Relaxed structures: AuF2

A uniaxial stress strained AuF2 along [001]. Positive strain is tensile. The atoms and the rest of the lattice relaxed, so that the only stress is the imposed one.

AuF2 (Cmce), relaxed in optB88-vdW (VASP):
{"group": "Cmce", "cell": {"a": 5.989, "b": 6.025, "c": 5.209}, "sites": [["Au", "4a", 0, 0, 0], ["F", "8e", 0.25, 0.1213, 0.75]]}

AuF2 (Cmce), relaxed in r2SCAN+D4 (VASP):
{"group": "Cmce", "cell": {"a": 5.954, "b": 5.865, "c": 5.204}, "sites": [["Au", "4a", 0, 0, 0], ["F", "8e", 0.25, 0.1166, 0.75]]}

AuF2 (Cmce), relaxed in HSE06+D3(BJ) (our DFT code):
{"group": "Cmce", "cell": {"a": 5.885, "b": 6.05, "c": 5.416}, "sites": [["Au", "4a", 0, 0, 0], ["F", "8e", 0.25, 0.09, 0.75]]}

AuF2 (Cmce), relaxed in vdW-DF2 (SIESTA):
{"group": "Cmce", "cell": {"a": 6.115, "b": 6.071, "c": 5.16}, "sites": [["Au", "4a", 0, 0, 0], ["F", "8e", 0.25, 0.1416, 0.75]]}

AuF2 (Cmce), -2% uniaxial strain along [001], relaxed in r2SCAN+D3(BJ) (our DFT code):
{"group": "Cmce", "cell": {"a": 6.0, "b": 5.931, "c": 5.097}, "sites": [["Au", "4a", 0, 0, 0], ["F", "8e", 0.25, 0.1173, 0.75]]}

AuF2 (Cmce), -2% uniaxial strain along [001], relaxed in rVV10 (our DFT code):
{"group": "Cmce", "cell": {"a": 6.062, "b": 6.056, "c": 5.131}, "sites": [["Au", "4a", 0, 0, 0], ["F", "8e", 0.25, 0.1266, 0.75]]}

AuF2 (Cmce), -2% uniaxial strain along [001], relaxed in HSE06+D3(BJ) (our DFT code):
{"group": "Cmce", "cell": {"a": 5.932, "b": 6.088, "c": 5.31}, "sites": [["Au", "4a", 0, 0, 0], ["F", "8e", 0.25, 0.095, 0.75]]}

AuF2 (Cmce), -2% uniaxial strain along [001], relaxed in vdW-DF2 (SIESTA):
{"group": "Cmce", "cell": {"a": 6.163, "b": 6.135, "c": 5.059}, "sites": [["Au", "4a", 0, 0, 0], ["F", "8e", 0.25, 0.1421, 0.75]]}

AuF2 (Cmce), -1% uniaxial strain along [001], relaxed in r2SCAN+D3(BJ) (our DFT code):
{"group": "Cmce", "cell": {"a": 5.974, "b": 5.909, "c": 5.149}, "sites": [["Au", "4a", 0, 0, 0], ["F", "8e", 0.25, 0.1162, 0.75]]}

AuF2 (Cmce), -1% uniaxial strain along [001], relaxed in rVV10 (our DFT code):
{"group": "Cmce", "cell": {"a": 6.036, "b": 6.03, "c": 5.183}, "sites": [["Au", "4a", 0, 0, 0], ["F", "8e", 0.25, 0.1258, 0.75]]}

AuF2 (Cmce), -1% uniaxial strain along [001], relaxed in HSE06+D3(BJ) (our DFT code):
{"group": "Cmce", "cell": {"a": 5.908, "b": 6.067, "c": 5.364}, "sites": [["Au", "4a", 0, 0, 0], ["F", "8e", 0.25, 0.0926, 0.75]]}

AuF2 (Cmce), -1% uniaxial strain along [001], relaxed in vdW-DF2 (SIESTA):
{"group": "Cmce", "cell": {"a": 6.139, "b": 6.099, "c": 5.11}, "sites": [["Au", "4a", 0, 0, 0], ["F", "8e", 0.25, 0.1419, 0.75]]}

AuF2 (Cmce), +1% uniaxial strain along [001], relaxed in r2SCAN+D3(BJ) (our DFT code):
{"group": "Cmce", "cell": {"a": 5.922, "b": 5.869, "c": 5.253}, "sites": [["Au", "4a", 0, 0, 0], ["F", "8e", 0.25, 0.1135, 0.75]]}

AuF2 (Cmce), +1% uniaxial strain along [001], relaxed in rVV10 (our DFT code):
{"group": "Cmce", "cell": {"a": 5.981, "b": 5.987, "c": 5.288}, "sites": [["Au", "4a", 0, 0, 0], ["F", "8e", 0.25, 0.1241, 0.75]]}

AuF2 (Cmce), +1% uniaxial strain along [001], relaxed in HSE06+D3(BJ) (our DFT code):
{"group": "Cmce", "cell": {"a": 5.86, "b": 6.03, "c": 5.472}, "sites": [["Au", "4a", 0, 0, 0], ["F", "8e", 0.25, 0.0872, 0.75]]}

AuF2 (Cmce), +1% uniaxial strain along [001], relaxed in vdW-DF2 (SIESTA):
{"group": "Cmce", "cell": {"a": 6.089, "b": 6.036, "c": 5.214}, "sites": [["Au", "4a", 0, 0, 0], ["F", "8e", 0.25, 0.1416, 0.75]]}

AuF2 (Cmce), +2% uniaxial strain along [001], relaxed in r2SCAN+D3(BJ) (our DFT code):
{"group": "Cmce", "cell": {"a": 5.896, "b": 5.85, "c": 5.305}, "sites": [["Au", "4a", 0, 0, 0], ["F", "8e", 0.25, 0.112, 0.75]]}

AuF2 (Cmce), +2% uniaxial strain along [001], relaxed in rVV10 (our DFT code):
{"group": "Cmce", "cell": {"a": 5.954, "b": 5.966, "c": 5.34}, "sites": [["Au", "4a", 0, 0, 0], ["F", "8e", 0.25, 0.1231, 0.75]]}

AuF2 (Cmce), +2% uniaxial strain along [001], relaxed in optB88-vdW (VASP):
{"group": "Cmce", "cell": {"a": 5.937, "b": 5.98, "c": 5.313}, "sites": [["Au", "4a", 0, 0, 0], ["F", "8e", 0.25, 0.1191, 0.75]]}

AuF2 (Cmce), +2% uniaxial strain along [001], relaxed in BEEF-vdW (VASP) (doubtful: it relaxed to a cell whose proportions differ from the given one's by over 8%):
{"group": "Cmce", "cell": {"a": 5.98, "b": 6.663, "c": 5.47}, "sites": [["Au", "4a", 0, 0, 0], ["F", "8e", 0.25, 0.1006, 0.75]]}

AuF2 (Cmce), +2% uniaxial strain along [001], relaxed in r2SCAN+D4 (VASP):
{"group": "Cmce", "cell": {"a": 5.9, "b": 5.828, "c": 5.308}, "sites": [["Au", "4a", 0, 0, 0], ["F", "8e", 0.25, 0.1138, 0.75]]}

AuF2 (Cmce), +2% uniaxial strain along [001], relaxed in HSE06+D3(BJ) (our DFT code):
{"group": "Cmce", "cell": {"a": 5.836, "b": 6.013, "c": 5.527}, "sites": [["Au", "4a", 0, 0, 0], ["F", "8e", 0.25, 0.0841, 0.75]]}

AuF2 (Cmce), +2% uniaxial strain along [001], relaxed in vdW-DF2 (SIESTA):
{"group": "Cmce", "cell": {"a": 6.066, "b": 5.995, "c": 5.265}, "sites": [["Au", "4a", 0, 0, 0], ["F", "8e", 0.25, 0.1413, 0.75]]}

AuF2 (Cmce), +2% uniaxial strain along [001], other dimensions held, relaxed in r2SCAN+D3(BJ) (our DFT code):
{"group": "Cmce", "cell": {"a": 5.948, "b": 5.889, "c": 5.305}, "sites": [["Au", "4a", 0, 0, 0], ["F", "8e", 0.25, 0.1073, 0.75]]}

AuF2 (Cmce), +2% uniaxial strain along [001], other dimensions held, relaxed in rVV10 (our DFT code):
{"group": "Cmce", "cell": {"a": 6.009, "b": 6.008, "c": 5.34}, "sites": [["Au", "4a", 0, 0, 0], ["F", "8e", 0.25, 0.1188, 0.75]]}

AuF2 (Cmce), +2% uniaxial strain along [001], other dimensions held, relaxed in HSE06+D3(BJ) (our DFT code):
{"group": "Cmce", "cell": {"a": 5.885, "b": 6.049, "c": 5.527}, "sites": [["Au", "4a", 0, 0, 0], ["F", "8e", 0.25, 0.079, 0.75]]}

AuF2 (Cmce), +2% uniaxial strain along [001], other dimensions held, relaxed in vdW-DF2 (SIESTA):
{"group": "Cmce", "cell": {"a": 6.114, "b": 6.07, "c": 5.265}, "sites": [["Au", "4a", 0, 0, 0], ["F", "8e", 0.25, 0.1377, 0.75]]}
